Relaxed crystal structures

Ba2(BO3)(NO3) (Pmn21), relaxed in r2SCAN:
{"group": "Pmn2_1", "cell": {"a": 5.423, "b": 6.406, "c": 8.967}, "sites": [["Ba", "2a", 0, 0.467, 0.416], ["Ba", "2a", 0, 0.0443, 0.0895], ["B", "2a", 0, 0.6788, 0.753], ["N", "2a", 0, 0.1631, 0.7437], ["O", "2a", 0, 0.7202, 0.9045], ["O", "4b", 0.22, 0.6554, 0.6765], ["O", "2a", 0, 0.1221, 0.6074], ["O", "4b", 0.2001, 0.1803, 0.8119]]}

Ba2(BO3)(NO3) (Pmm2), relaxed in r2SCAN:
{"group": "Pmm2", "cell": {"a": 5.001, "b": 5.632, "c": 4.714}, "sites": [["Ba", "1b", 0, 0.5, 0.61], ["Ba", "1c", 0.5, 0, 0.3787], ["B", "1a", 0, 0, 0.9963], ["N", "1d", 0.5, 0.5, 0.0115], ["O", "1a", 0, 0, 0.7028], ["O", "2g", 0, 0.2137, 0.1423], ["O", "1d", 0.5, 0.5, 0.2775], ["O", "2h", 0.5, 0.3083, 0.8781]]}

Ba2(BO3)(NO3) (Pmmn), relaxed in r2SCAN:
{"group": "Pmmn", "origin": 1, "cell": {"a": 5.176, "b": 5.587, "c": 9.33}, "sites": [["Ba", "2b", 0, 0.5, 0.0747], ["Ba", "2b", 0, 0.5, 0.5463], ["B", "2a", 0, 0, 0.2465], ["N", "2a", 0, 0, 0.7409], ["O", "2a", 0, 0, 0.0975], ["O", "4e", 0, 0.2137, 0.322], ["O", "2a", 0, 0, 0.6063], ["O", "4e", 0, 0.1944, 0.8069]]}

Ba2NbO3(BO3) (R3m), relaxed in r2SCAN:
{"group": "R3m", "cell": {"a": 5.578, "c": 16.025}, "sites": [["Nb", "3a", 0, 0, 0], ["Ba", "3a", 0, 0, 0.2485], ["B", "3a", 0, 0, 0.5682], ["Ba", "3a", 0, 0, 0.7649], ["O", "9b", -0.1885, 0.1885, 0.9054], ["O", "9b", 0.1646, -0.1646, 0.0542]]}

Ba2(BO3)(NO3) (P21/m), relaxed in r2SCAN:
{"group": "P2_1/m", "cell": {"a": 7.075, "b": 5.387, "c": 9.226, "beta": 110.11}, "sites": [["Ba", "2e", 0.1947, 0.25, 0.4661], ["Ba", "2e", 0.2607, 0.25, 0.934], ["B", "2e", 0.7637, 0.25, 0.2439], ["N", "2e", 0.7563, 0.25, 0.7523], ["O", "2e", 0.6363, 0.25, 0.0929], ["O", "2e", 0.6391, 0.25, 0.6139], ["O", "4f", 0.1633, 0.5295, 0.6805], ["O", "4f", 0.183, 0.5484, 0.1808]]}

Ba3(BO3)2 (C2/c), relaxed in r2SCAN:
{"group": "C2/c", "cell": {"a": 10.385, "b": 9.478, "c": 7.428, "beta": 101.39}, "sites": [["Ba", "4e", 0, 0.6171, 0.25], ["Ba", "8f", 0.8115, 0.0612, 0.9469], ["B", "8f", 0.1388, 0.2582, 0.1276], ["O", "8f", 0.138, 0.4043, 0.116], ["O", "8f", 0.0472, 0.178, 0.0088], ["O", "8f", 0.2346, 0.191, 0.2563]]}

Ba3(BO3)2 (Cmc21), relaxed in r2SCAN:
{"group": "Cmc2_1", "cell": {"a": 5.427, "b": 12.276, "c": 11.86}, "sites": [["Ba", "4a", 0, 0.9386, 0.25], ["Ba", "4a", 0, 0.6548, 0.1014], ["Ba", "4a", 0, 0.6507, 0.4601], ["B", "4a", 0, 0.192, 0.249], ["B", "4a", 0, 0.0406, 0.0199], ["O", "4a", 0, 0.2878, 0.1895], ["O", "8b", 0.2183, 0.1381, 0.2772], ["O", "4a", 0, 0.1366, 0.9601], ["O", "8b", 0.2173, 0.9924, 0.0533]]}

Ba3(BO3)2 (C2/c), relaxed in PBEsol:
{"group": "C2/c", "cell": {"a": 10.303, "b": 9.403, "c": 7.363, "beta": 101.42}, "sites": [["Ba", "4e", 0, 0.6174, 0.25], ["Ba", "8f", 0.8113, 0.0609, 0.9467], ["B", "8f", 0.1392, 0.2581, 0.1272], ["O", "8f", 0.1385, 0.4059, 0.1154], ["O", "8f", 0.0464, 0.1772, 0.0072], ["O", "8f", 0.236, 0.1902, 0.2575]]}
